Relaxed structures from a DFT study of P on S's site in free-standing monolayer GaS

They can include metastable forms and reference structures, such as a clean host or a free molecule. Learned potentials proposed many of the starting structures, and made any amorphous part.

A slab (Ga72PS71, charge +1), relaxed in HSE06:
144
Lattice="21.5908 0 0 -10.7954 18.6982 0 0 0 21" pbc="T T F"
S 3.616 2.074 8.249
S 7.202 2.075 8.199
S 10.795 2.075 8.194
S 14.389 2.076 8.192
S 1.805 5.211 8.25
S 5.404 5.198 8.196
S 8.998 5.194 8.191
S 12.592 5.194 8.189
S 16.187 5.199 8.19
S -3.598 8.317 8.197
S 0 8.314 8.208
S 3.599 8.316 8.199
S 7.197 8.312 8.191
S 10.795 8.31 8.184
S 14.394 8.313 8.19
S -5.395 11.428 8.196
S -1.799 11.426 8.206
S 1.798 11.426 8.205
S 5.395 11.427 8.193
S 8.995 11.425 8.188
S 12.597 11.425 8.19
S -7.191 14.54 8.197
S -3.598 14.544 8.206
S -0.001 14.542 8.202
S 3.598 14.543 8.201
S 7.193 14.54 8.192
S 10.797 14.535 8.19
S 8.987 17.648 8.25
S -5.394 17.658 8.208
S -1.8 17.659 8.205
S 1.799 17.659 8.201
S 5.395 17.658 8.201
S 0.003 2.078 8.322
S 17.979 2.075 8.254
S -1.803 5.209 8.258
S -8.984 17.648 8.253
Ga 7.207 0.001 9.274
Ga 10.796 0.001 9.267
Ga 14.385 0.001 9.268
Ga 1.842 3.14 9.264
Ga 5.442 3.138 9.281
Ga 9.005 3.121 9.261
Ga 12.586 3.12 9.258
Ga 16.147 3.14 9.276
Ga 19.759 3.136 9.264
Ga 7.21 6.24 9.261
Ga 10.795 6.237 9.255
Ga 14.381 6.241 9.258
Ga 0.004 6.27 9.299
Ga 3.639 6.26 9.281
Ga 17.949 6.262 9.28
Ga 9 9.347 9.255
Ga 12.591 9.347 9.255
Ga -1.804 9.356 9.275
Ga 1.805 9.357 9.275
Ga 5.406 9.354 9.262
Ga 16.186 9.355 9.261
Ga -3.599 12.465 9.27
Ga 0 12.468 9.272
Ga 3.6 12.465 9.266
Ga 7.196 12.456 9.258
Ga 10.796 12.45 9.257
Ga 14.395 12.456 9.261
Ga 8.994 15.531 9.275
Ga 12.599 15.531 9.278
Ga -5.394 15.573 9.274
Ga -1.797 15.581 9.272
Ga 1.797 15.58 9.268
Ga 5.394 15.573 9.268
Ga -7.164 18.682 9.298
Ga 7.166 18.678 9.293
Ga 10.797 18.656 9.263
Ga 7.21 0.001 11.738
Ga 10.795 0.001 11.729
Ga 14.381 0.001 11.732
Ga 5.459 3.138 11.738
Ga 9.01 3.121 11.725
Ga 12.58 3.121 11.722
Ga 16.128 3.14 11.732
Ga 7.214 6.242 11.725
Ga 10.795 6.238 11.717
Ga 14.376 6.243 11.722
Ga 3.647 6.275 11.738
Ga 17.94 6.277 11.735
Ga 9.001 9.346 11.717
Ga 12.59 9.347 11.717
Ga -1.806 9.36 11.739
Ga 1.806 9.36 11.739
Ga 5.409 9.358 11.725
Ga 16.182 9.359 11.725
Ga 10.795 12.446 11.722
Ga -3.599 12.465 11.732
Ga 0 12.47 11.733
Ga 3.599 12.465 11.729
Ga 7.194 12.451 11.722
Ga 14.397 12.451 11.725
Ga 8.984 15.515 11.731
Ga 12.607 15.516 11.734
Ga -5.392 15.571 11.738
Ga -1.796 15.58 11.733
Ga 1.796 15.58 11.73
Ga 5.392 15.571 11.732
Ga 7.165 18.678 11.746
Ga 1.902 3.175 11.799
Ga 19.692 3.174 11.808
Ga 0.003 6.269 11.752
Ga 10.795 18.583 11.802
Ga -7.166 18.682 11.751
P 0.001 2.078 12.478
S 3.661 2.08 12.798
S 7.224 2.077 12.808
S 10.796 2.078 12.794
S 14.367 2.077 12.804
S 17.926 2.079 12.788
S -1.834 5.249 12.792
S 1.833 5.247 12.798
S 5.419 5.206 12.809
S 9.004 5.197 12.79
S 12.588 5.197 12.787
S 16.171 5.206 12.807
S -3.612 8.333 12.808
S 0 8.328 12.816
S 3.612 8.333 12.808
S 7.204 8.315 12.79
S 10.795 8.31 12.787
S 14.387 8.315 12.789
S -5.399 11.426 12.797
S -1.799 11.432 12.801
S 1.801 11.432 12.8
S 5.399 11.427 12.794
S 8.995 11.419 12.787
S 12.595 11.419 12.788
S -7.184 14.52 12.808
S -3.594 14.541 12.801
S 0.001 14.544 12.801
S 3.596 14.541 12.796
S 7.183 14.52 12.803
S 10.795 14.518 12.806
S -8.966 17.603 12.792
S 8.965 17.602 12.79
S -5.383 17.651 12.815
S -1.794 17.658 12.8
S 1.796 17.658 12.796
S 5.382 17.65 12.809

A slab (Ga72PS71, net moment 1 μB), relaxed in HSE06:
144
Lattice="21.5908 0 0 -10.7954 18.6982 0 0 0 21" pbc="T T F"
S 3.601 2.076 8.219
S 7.198 2.076 8.193
S 10.796 2.076 8.188
S 14.393 2.076 8.194
S 17.991 2.076 8.22
S -1.798 5.196 8.22
S 1.799 5.197 8.219
S 5.396 5.193 8.198
S 8.996 5.194 8.187
S 12.595 5.194 8.187
S 16.195 5.193 8.198
S -3.598 8.312 8.194
S 0 8.306 8.208
S 3.598 8.312 8.193
S 7.197 8.31 8.187
S 10.796 8.31 8.183
S 14.395 8.31 8.187
S -5.396 11.428 8.188
S -1.798 11.426 8.195
S 1.799 11.426 8.195
S 5.396 11.428 8.188
S 8.996 11.427 8.187
S 12.595 11.427 8.187
S -7.195 14.543 8.193
S -3.599 14.544 8.195
S 0 14.543 8.193
S 3.599 14.544 8.195
S 7.196 14.543 8.194
S 10.796 14.545 8.198
S -8.994 17.659 8.219
S -5.402 17.662 8.208
S -1.8 17.659 8.195
S 1.801 17.659 8.195
S 5.402 17.662 8.208
S 8.994 17.659 8.219
S 0 2.078 8.312
Ga 3.6 -0.001 9.286
Ga 7.199 0.002 9.264
Ga 10.796 0.001 9.258
Ga 14.392 0.002 9.264
Ga 17.991 -0.001 9.287
Ga 1.83 3.134 9.31
Ga 5.408 3.118 9.269
Ga 8.999 3.117 9.254
Ga 12.592 3.117 9.254
Ga 16.183 3.118 9.269
Ga 19.762 3.134 9.311
Ga -3.605 6.24 9.269
Ga 0 6.235 9.287
Ga 3.605 6.24 9.269
Ga 7.199 6.234 9.255
Ga 10.796 6.234 9.251
Ga 14.392 6.234 9.255
Ga 8.997 9.349 9.251
Ga 12.594 9.349 9.251
Ga -5.399 9.351 9.254
Ga -1.801 9.35 9.264
Ga 1.802 9.35 9.264
Ga 5.4 9.351 9.254
Ga -7.196 12.463 9.254
Ga -3.599 12.465 9.258
Ga 0 12.466 9.259
Ga 3.599 12.465 9.258
Ga 7.196 12.463 9.254
Ga 10.796 12.463 9.255
Ga -8.993 15.572 9.269
Ga -5.398 15.579 9.264
Ga -1.799 15.582 9.259
Ga 1.799 15.582 9.259
Ga 5.398 15.579 9.264
Ga 8.993 15.572 9.269
Ga 10.796 18.663 9.31
Ga 7.203 0.001 11.726
Ga 10.796 0 11.72
Ga 14.388 0.001 11.726
Ga 5.425 3.12 11.729
Ga 9.004 3.118 11.716
Ga 12.587 3.118 11.716
Ga 16.165 3.12 11.729
Ga 0 6.238 11.748
Ga 7.203 6.236 11.717
Ga 10.796 6.235 11.712
Ga 14.388 6.236 11.717
Ga 3.615 6.255 11.729
Ga 17.976 6.255 11.729
Ga 8.998 9.348 11.712
Ga 12.593 9.348 11.712
Ga -5.403 9.356 11.716
Ga -1.802 9.354 11.726
Ga 1.803 9.354 11.726
Ga 5.403 9.356 11.716
Ga -7.194 12.458 11.716
Ga -3.598 12.465 11.72
Ga 0 12.467 11.721
Ga 3.599 12.465 11.72
Ga 7.194 12.458 11.716
Ga 10.796 12.458 11.717
Ga -5.395 15.576 11.726
Ga -1.798 15.581 11.721
Ga 1.798 15.581 11.721
Ga 5.395 15.576 11.726
Ga 8.985 15.556 11.729
Ga 12.606 15.556 11.729
Ga -7.193 18.696 11.748
Ga 7.193 18.696 11.748
Ga 1.858 3.15 11.794
Ga 19.733 3.15 11.796
Ga 10.796 18.63 11.795
P 0 2.078 12.671
S 3.654 2.077 12.816
S 7.219 2.078 12.793
S 10.796 2.078 12.785
S 14.372 2.078 12.793
S 17.937 2.077 12.817
S -1.827 5.243 12.816
S 1.827 5.242 12.816
S 5.41 5.201 12.79
S 9.001 5.196 12.781
S 12.59 5.196 12.781
S 16.181 5.201 12.79
S -3.609 8.33 12.793
S 0 8.324 12.795
S 3.61 8.33 12.793
S 7.201 8.313 12.781
S 10.796 8.31 12.779
S 14.39 8.314 12.781
S -5.397 11.427 12.785
S -1.799 11.432 12.788
S 1.799 11.432 12.788
S 5.398 11.427 12.785
S 8.996 11.422 12.781
S 12.596 11.422 12.781
S -7.186 14.524 12.793
S -3.594 14.541 12.788
S 0 14.543 12.787
S 3.594 14.541 12.788
S 7.186 14.524 12.793
S 10.796 14.529 12.79
S -8.968 17.611 12.816
S 8.968 17.611 12.816
S -5.386 17.653 12.795
S -1.795 17.657 12.788
S 1.795 17.657 12.788
S 5.386 17.653 12.795

A slab (Ga72PS71, net moment 1 μB), relaxed in HSE06:
144
Lattice="21.5908 0 0 -10.7954 18.6982 0 0 0 21" pbc="T T F"
S 3.601 2.076 8.22
S 7.198 2.077 8.194
S 10.796 2.076 8.186
S 14.394 2.077 8.194
S 17.992 2.076 8.222
S -1.798 5.196 8.222
S 1.799 5.197 8.22
S 5.396 5.193 8.198
S 8.996 5.194 8.186
S 12.596 5.194 8.186
S 16.196 5.193 8.198
S -3.597 8.311 8.194
S 0.001 8.305 8.208
S 3.598 8.311 8.194
S 7.197 8.31 8.186
S 10.796 8.311 8.181
S 14.395 8.31 8.186
S -5.396 11.428 8.186
S -1.798 11.425 8.194
S 1.799 11.425 8.194
S 5.397 11.428 8.186
S 8.996 11.428 8.186
S 12.595 11.428 8.186
S -7.195 14.544 8.194
S -3.599 14.545 8.194
S 0.001 14.543 8.191
S 3.6 14.545 8.194
S 7.196 14.544 8.195
S 10.796 14.546 8.198
S -8.993 17.659 8.222
S -5.402 17.663 8.208
S -1.8 17.66 8.194
S 1.802 17.66 8.194
S 5.403 17.663 8.209
S 8.995 17.66 8.222
S 0.001 2.078 8.311
Ga 10.796 6.234 9.249
Ga 8.998 9.349 9.249
Ga 12.594 9.349 9.249
Ga 3.6 0 9.289
Ga 7.199 0.002 9.264
Ga 10.796 0.001 9.256
Ga 14.393 0.002 9.265
Ga 17.991 -0.001 9.289
Ga 1.829 3.134 9.311
Ga 5.407 3.119 9.271
Ga 8.999 3.117 9.253
Ga 12.593 3.117 9.253
Ga 16.184 3.119 9.272
Ga 19.764 3.133 9.312
Ga -3.605 6.24 9.271
Ga 0.001 6.235 9.289
Ga 3.605 6.24 9.271
Ga 7.199 6.234 9.254
Ga 14.393 6.234 9.255
Ga -1.801 9.35 9.264
Ga 1.802 9.35 9.264
Ga -5.399 9.351 9.253
Ga 5.4 9.351 9.253
Ga -7.195 12.464 9.253
Ga -3.598 12.465 9.256
Ga 0.001 12.466 9.258
Ga 3.6 12.465 9.256
Ga 7.196 12.463 9.254
Ga 10.796 12.464 9.255
Ga -8.993 15.573 9.271
Ga -5.398 15.58 9.264
Ga -1.798 15.582 9.258
Ga 1.799 15.582 9.258
Ga 5.399 15.58 9.265
Ga 8.994 15.573 9.271
Ga 10.796 18.666 9.312
Ga 7.204 0.001 11.726
Ga 10.796 0.001 11.718
Ga 14.389 0 11.727
Ga 5.426 3.12 11.731
Ga 9.005 3.118 11.715
Ga 12.587 3.118 11.715
Ga 16.166 3.12 11.732
Ga 7.204 6.237 11.716
Ga 10.796 6.235 11.71
Ga 14.388 6.237 11.716
Ga 3.615 6.255 11.731
Ga 17.976 6.256 11.731
Ga 8.999 9.348 11.71
Ga 12.593 9.348 11.71
Ga -5.402 9.356 11.715
Ga -1.802 9.354 11.726
Ga 1.803 9.354 11.726
Ga 5.404 9.356 11.715
Ga -7.193 12.458 11.715
Ga -3.598 12.466 11.718
Ga 0.001 12.468 11.719
Ga 3.599 12.465 11.718
Ga 7.194 12.458 11.715
Ga 10.796 12.459 11.716
Ga -5.394 15.577 11.726
Ga -1.797 15.581 11.719
Ga 1.798 15.581 11.719
Ga 5.395 15.577 11.727
Ga 8.986 15.556 11.731
Ga 12.606 15.556 11.731
Ga 1.859 3.151 11.794
Ga 19.732 3.151 11.796
Ga 0.001 6.238 11.75
Ga 10.796 18.629 11.797
Ga -7.191 18.696 11.75
Ga 7.193 18.695 11.751
P 0.001 2.078 12.669
S 3.654 2.078 12.818
S 7.22 2.078 12.792
S 10.796 2.078 12.784
S 14.371 2.078 12.793
S 17.937 2.077 12.819
S -1.826 5.243 12.818
S 1.827 5.242 12.819
S 5.411 5.202 12.79
S 9.002 5.196 12.779
S 12.59 5.196 12.779
S 16.181 5.202 12.791
S -3.609 8.331 12.793
S 0.001 8.324 12.796
S 3.61 8.33 12.792
S 7.202 8.314 12.779
S 10.796 8.311 12.777
S 14.39 8.314 12.779
S -5.397 11.427 12.784
S -1.799 11.432 12.786
S 1.8 11.432 12.786
S 5.398 11.427 12.784
S 8.996 11.422 12.779
S 12.596 11.422 12.779
S -7.185 14.523 12.793
S -3.593 14.541 12.786
S 0 14.543 12.786
S 3.594 14.54 12.787
S 7.186 14.523 12.793
S 10.796 14.528 12.791
S -8.967 17.611 12.818
S 8.969 17.612 12.819
S -5.385 17.653 12.796
S -1.794 17.657 12.786
S 1.795 17.657 12.787
S 5.386 17.653 12.797

A slab (Ga72PS71, charge -1), relaxed in HSE06:
144
Lattice="21.5908 0 0 -10.7954 18.6982 0 0 0 21" pbc="T T F"
S 10.795 2.076 8.05
S 8.993 5.192 8.049
S 7.195 8.309 8.048
S 10.796 8.311 8.045
S 5.397 11.428 8.049
S 3.581 2.079 8.103
S 7.191 2.076 8.062
S 14.4 2.077 8.061
S 18.01 2.079 8.103
S -1.793 5.178 8.104
S 1.791 5.178 8.102
S 5.388 5.188 8.068
S 12.598 5.193 8.05
S 16.203 5.189 8.072
S -3.595 8.306 8.066
S -0.001 8.299 8.08
S 3.595 8.306 8.059
S 14.398 8.309 8.054
S -5.397 11.427 8.055
S -1.799 11.423 8.058
S 1.798 11.424 8.054
S 8.997 11.431 8.051
S 12.595 11.43 8.053
S -7.199 14.548 8.064
S -3.601 14.545 8.057
S 0 14.543 8.051
S 3.601 14.546 8.055
S 7.2 14.549 8.063
S 10.796 14.554 8.072
S -9.006 17.674 8.104
S -5.407 17.665 8.08
S -1.803 17.66 8.055
S 1.802 17.661 8.054
S 5.408 17.665 8.079
S 9.006 17.674 8.104
S 0 2.078 8.162
Ga 7.192 0.001 9.131
Ga 10.795 -0.001 9.116
Ga 14.399 0.002 9.129
Ga 5.384 3.108 9.143
Ga 8.992 3.113 9.117
Ga 12.599 3.113 9.116
Ga 16.207 3.108 9.144
Ga -3.584 6.225 9.147
Ga 3.584 6.225 9.141
Ga 7.188 6.228 9.117
Ga 10.795 6.23 9.11
Ga 14.402 6.228 9.122
Ga -5.392 9.347 9.123
Ga -1.798 9.344 9.133
Ga 1.798 9.344 9.128
Ga 5.393 9.347 9.114
Ga 8.995 9.351 9.109
Ga 12.597 9.35 9.113
Ga -7.196 12.471 9.121
Ga -3.598 12.466 9.121
Ga 0 12.464 9.117
Ga 3.598 12.466 9.115
Ga 7.197 12.471 9.117
Ga 10.796 12.476 9.121
Ga -8.995 15.598 9.145
Ga -5.402 15.586 9.132
Ga -1.801 15.583 9.118
Ga 1.801 15.583 9.116
Ga 5.402 15.586 9.131
Ga 8.996 15.599 9.145
Ga 3.586 0.007 9.171
Ga 18.005 0.007 9.171
Ga 0 6.218 9.171
Ga 0 0.002 9.26
Ga -1.798 3.116 9.26
Ga 1.798 3.116 9.258
Ga 3.59 0.005 11.636
Ga 7.197 0.001 11.592
Ga 10.795 -0.001 11.577
Ga 14.394 0.001 11.591
Ga 18.001 0.005 11.635
Ga 5.39 3.107 11.602
Ga 8.996 3.113 11.577
Ga 12.595 3.113 11.577
Ga 16.201 3.107 11.602
Ga -3.586 6.231 11.605
Ga 0 6.222 11.635
Ga 3.586 6.231 11.6
Ga 7.191 6.229 11.578
Ga 10.795 6.231 11.57
Ga 14.4 6.229 11.582
Ga -1.8 9.348 11.595
Ga 1.8 9.348 11.59
Ga 8.995 9.35 11.57
Ga 12.596 9.35 11.574
Ga -5.395 9.35 11.583
Ga 5.395 9.351 11.575
Ga -7.194 12.467 11.582
Ga -3.597 12.466 11.582
Ga 0 12.465 11.579
Ga 3.598 12.466 11.577
Ga 7.195 12.467 11.578
Ga 10.796 12.473 11.582
Ga -8.991 15.594 11.604
Ga -5.398 15.581 11.594
Ga -1.799 15.582 11.579
Ga 1.8 15.582 11.578
Ga 5.399 15.582 11.592
Ga 8.992 15.594 11.604
Ga 0 0.106 11.735
Ga -1.708 3.064 11.735
Ga 1.708 3.063 11.733
S 10.796 2.077 12.641
S 8.999 5.195 12.638
S 12.59 5.195 12.639
S 7.2 8.313 12.636
S 10.795 8.31 12.634
S 14.391 8.312 12.642
S -5.397 11.427 12.647
S -1.798 11.435 12.649
S 1.8 11.434 12.645
S 5.397 11.427 12.641
S 8.996 11.423 12.639
S 12.595 11.423 12.642
S -3.592 14.54 12.648
S 0.001 14.543 12.642
S 3.592 14.539 12.646
S -1.792 17.656 12.646
S 1.793 17.656 12.645
S 3.641 2.075 12.694
S 7.215 2.078 12.655
S 14.376 2.077 12.654
S 17.951 2.074 12.695
S -1.817 5.232 12.696
S 1.818 5.232 12.693
S 5.405 5.198 12.653
S 16.186 5.197 12.656
S -3.607 8.326 12.66
S 0.001 8.331 12.665
S 3.608 8.326 12.652
S -7.188 14.528 12.657
S 7.188 14.527 12.656
S 10.796 14.535 12.656
S -8.972 17.625 12.696
S -5.379 17.649 12.665
S 5.379 17.649 12.664
S 8.973 17.625 12.695
P 0 2.078 12.955

A slab (Ga72PS71, charge +1), relaxed in rev-vdW-DF2:
144
Lattice="21.6599 0 0 -10.83 18.7581 0 0 0 21" pbc="T T F"
S 3.626 2.081 8.232
S 7.225 2.082 8.171
S 10.83 2.082 8.169
S 14.435 2.082 8.171
S 18.034 2.08 8.236
S -1.81 5.225 8.236
S 1.81 5.226 8.231
S 5.422 5.213 8.166
S 9.027 5.211 8.165
S 12.633 5.21 8.166
S 16.238 5.214 8.165
S -3.611 8.342 8.17
S 0 8.34 8.178
S 3.611 8.343 8.169
S 7.221 8.338 8.165
S 10.83 8.337 8.159
S 14.439 8.338 8.166
S -5.413 11.464 8.169
S -1.804 11.462 8.176
S 1.805 11.462 8.176
S 5.414 11.464 8.169
S 9.024 11.462 8.166
S 12.636 11.462 8.166
S -7.215 14.586 8.17
S -3.61 14.591 8.176
S 0 14.59 8.172
S 3.611 14.591 8.177
S 7.216 14.587 8.171
S 10.83 14.582 8.168
S -9.014 17.704 8.234
S -5.413 17.715 8.179
S -1.806 17.716 8.176
S 1.806 17.716 8.177
S 5.413 17.715 8.18
S 9.015 17.704 8.235
S 0.001 2.084 8.339
Ga 7.229 0.001 9.271
Ga 10.83 0.001 9.266
Ga 14.432 0.001 9.273
Ga 5.46 3.148 9.281
Ga 9.033 3.13 9.261
Ga 12.627 3.13 9.261
Ga 1.854 3.154 9.292
Ga 16.198 3.15 9.281
Ga 19.809 3.153 9.293
Ga 0.001 6.291 9.301
Ga 3.652 6.281 9.279
Ga 7.233 6.259 9.26
Ga 10.83 6.258 9.257
Ga 14.428 6.259 9.26
Ga 18.006 6.281 9.28
Ga -1.81 9.385 9.272
Ga 1.81 9.385 9.271
Ga 5.423 9.384 9.26
Ga 9.029 9.377 9.257
Ga 12.631 9.377 9.257
Ga 16.238 9.384 9.26
Ga -3.611 12.505 9.265
Ga 0 12.508 9.267
Ga 3.611 12.505 9.265
Ga 7.22 12.497 9.26
Ga 10.83 12.491 9.261
Ga 14.441 12.497 9.26
Ga -5.412 15.624 9.271
Ga -1.802 15.63 9.268
Ga 1.802 15.63 9.268
Ga 5.412 15.624 9.272
Ga 9.022 15.581 9.282
Ga 12.639 15.581 9.281
Ga -7.187 18.74 9.301
Ga 7.187 18.738 9.302
Ga 10.831 18.704 9.294
Ga 7.232 0.001 11.733
Ga 10.83 0.001 11.727
Ga 14.428 0.001 11.735
Ga 5.476 3.149 11.734
Ga 9.038 3.131 11.722
Ga 12.621 3.131 11.723
Ga 16.182 3.151 11.734
Ga 3.66 6.294 11.732
Ga 7.236 6.262 11.723
Ga 10.83 6.259 11.717
Ga 14.424 6.262 11.723
Ga 17.998 6.295 11.733
Ga -1.811 9.389 11.734
Ga 1.811 9.389 11.733
Ga 5.426 9.388 11.722
Ga 9.03 9.376 11.717
Ga 12.63 9.376 11.717
Ga 16.234 9.388 11.722
Ga -3.611 12.505 11.726
Ga 0 12.51 11.727
Ga 3.611 12.505 11.726
Ga 7.218 12.492 11.722
Ga 10.83 12.487 11.724
Ga 14.443 12.492 11.722
Ga -5.409 15.621 11.733
Ga -1.801 15.63 11.728
Ga 1.801 15.629 11.728
Ga 5.409 15.621 11.734
Ga 9.014 15.567 11.735
Ga 12.646 15.566 11.734
Ga 1.886 3.172 11.819
Ga 19.776 3.172 11.821
Ga 0.001 6.289 11.754
Ga -7.189 18.741 11.754
Ga 7.189 18.739 11.756
Ga 10.83 18.666 11.822
P 0.001 2.085 12.582
S 3.678 2.086 12.822
S 7.246 2.084 12.829
S 10.829 2.085 12.818
S 14.413 2.084 12.831
S 17.981 2.086 12.818
S 5.436 5.223 12.833
S 9.032 5.214 12.813
S 12.628 5.214 12.813
S 16.223 5.223 12.835
S -1.841 5.269 12.818
S 1.841 5.269 12.82
S 7.226 8.342 12.813
S 10.83 8.337 12.814
S 14.434 8.342 12.813
S -3.623 8.36 12.83
S 0 8.358 12.839
S 3.623 8.36 12.829
S -5.415 11.463 12.817
S -1.805 11.468 12.82
S 1.805 11.468 12.82
S 5.416 11.463 12.817
S 9.024 11.456 12.813
S 12.636 11.456 12.813
S -7.206 14.567 12.83
S -3.606 14.587 12.821
S 0 14.589 12.823
S 3.606 14.587 12.821
S 7.206 14.567 12.831
S 10.83 14.565 12.835
S -8.991 17.656 12.82
S -5.397 17.706 12.838
S -1.801 17.714 12.821
S 1.8 17.714 12.821
S 5.396 17.706 12.841
S 8.993 17.656 12.822

A slab (Ga72PS71, net moment 1 μB), relaxed in rev-vdW-DF2:
144
Lattice="21.6599 0 0 -10.83 18.7581 0 0 0 21" pbc="T T F"
S 3.613 2.082 8.205
S 7.221 2.083 8.172
S 10.83 2.082 8.164
S 14.439 2.083 8.168
S 18.049 2.083 8.207
S -1.805 5.212 8.206
S 1.805 5.213 8.205
S 5.414 5.21 8.172
S 9.025 5.21 8.163
S 12.635 5.21 8.162
S 16.246 5.21 8.17
S -3.609 8.339 8.169
S 0 8.333 8.182
S 3.609 8.339 8.168
S 7.22 8.337 8.163
S 10.83 8.337 8.159
S 14.44 8.337 8.162
S -5.413 11.465 8.164
S -1.804 11.463 8.171
S 1.804 11.462 8.17
S 5.414 11.464 8.163
S 9.025 11.464 8.163
S 12.636 11.464 8.164
S -7.218 14.59 8.171
S -3.611 14.591 8.173
S -0.001 14.59 8.169
S 3.611 14.591 8.17
S 7.218 14.59 8.169
S 10.83 14.591 8.172
S -9.023 17.716 8.21
S -5.419 17.718 8.185
S -1.807 17.716 8.172
S 1.806 17.716 8.17
S 5.419 17.719 8.182
S 9.024 17.716 8.207
S 0.001 2.084 8.311
Ga 7.222 0.001 9.269
Ga 10.83 0.001 9.26
Ga 14.438 0.001 9.266
Ga 1.84 3.146 9.327
Ga 5.429 3.131 9.275
Ga 9.028 3.127 9.258
Ga 12.632 3.127 9.256
Ga 16.231 3.132 9.273
Ga 19.824 3.145 9.329
Ga 0 6.26 9.294
Ga 3.621 6.263 9.273
Ga 7.222 6.254 9.258
Ga 10.83 6.254 9.253
Ga 14.438 6.254 9.256
Ga 18.038 6.263 9.272
Ga -5.417 9.381 9.256
Ga -1.807 9.38 9.266
Ga 1.807 9.38 9.266
Ga 5.417 9.381 9.256
Ga 9.026 9.379 9.253
Ga 12.634 9.379 9.253
Ga -7.219 12.503 9.258
Ga -3.61 12.505 9.261
Ga 0 12.506 9.262
Ga 3.611 12.505 9.259
Ga 7.219 12.503 9.256
Ga 10.83 12.503 9.258
Ga -5.415 15.63 9.269
Ga -1.805 15.632 9.263
Ga 1.804 15.632 9.261
Ga 5.415 15.63 9.266
Ga 9.022 15.617 9.273
Ga 12.638 15.616 9.275
Ga 10.83 18.721 9.331
Ga -7.213 18.755 9.297
Ga 7.214 18.754 9.294
Ga 7.226 0 11.73
Ga 10.83 0 11.72
Ga 14.434 0.001 11.726
Ga 5.442 3.131 11.732
Ga 9.033 3.128 11.718
Ga 12.627 3.127 11.716
Ga 16.216 3.131 11.729
Ga 3.628 6.275 11.73
Ga 7.226 6.256 11.718
Ga 10.83 6.255 11.712
Ga 14.434 6.256 11.716
Ga 18.031 6.275 11.729
Ga -5.42 9.385 11.716
Ga -1.809 9.384 11.727
Ga 1.809 9.384 11.727
Ga 5.42 9.385 11.716
Ga 9.027 9.378 11.712
Ga 12.633 9.378 11.712
Ga -7.217 12.498 11.718
Ga -3.61 12.505 11.721
Ga 0 12.508 11.721
Ga 3.61 12.505 11.719
Ga 7.217 12.498 11.716
Ga 10.83 12.499 11.718
Ga -5.413 15.626 11.73
Ga -1.803 15.631 11.723
Ga 1.803 15.631 11.721
Ga 5.412 15.626 11.726
Ga 9.015 15.605 11.73
Ga 12.645 15.604 11.732
Ga 1.832 3.141 11.817
Ga 19.829 3.141 11.822
Ga 0 6.262 11.752
Ga 10.83 18.728 11.823
Ga -7.211 18.754 11.756
Ga 7.212 18.753 11.753
P 0.001 2.085 12.777
S 3.667 2.085 12.841
S 7.242 2.085 12.821
S 10.83 2.084 12.811
S 14.417 2.085 12.819
S 17.992 2.084 12.837
S 5.428 5.219 12.819
S 9.03 5.213 12.808
S 12.63 5.213 12.806
S 16.232 5.218 12.818
S -1.834 5.261 12.837
S 1.833 5.26 12.837
S 7.224 8.34 12.807
S 10.83 8.337 12.805
S 14.436 8.34 12.807
S -3.621 8.356 12.819
S 0 8.354 12.824
S 3.621 8.357 12.819
S -5.415 11.463 12.812
S -1.805 11.468 12.814
S 1.805 11.469 12.814
S 5.415 11.463 12.81
S 9.024 11.458 12.807
S 12.635 11.458 12.807
S -7.209 14.57 12.822
S -3.605 14.586 12.816
S 0 14.589 12.814
S 3.605 14.587 12.813
S 7.208 14.57 12.819
S 10.829 14.574 12.82
S -8.996 17.666 12.839
S -5.4 17.708 12.828
S -1.8 17.714 12.816
S 1.801 17.713 12.814
S 5.4 17.708 12.825
S 8.995 17.666 12.839
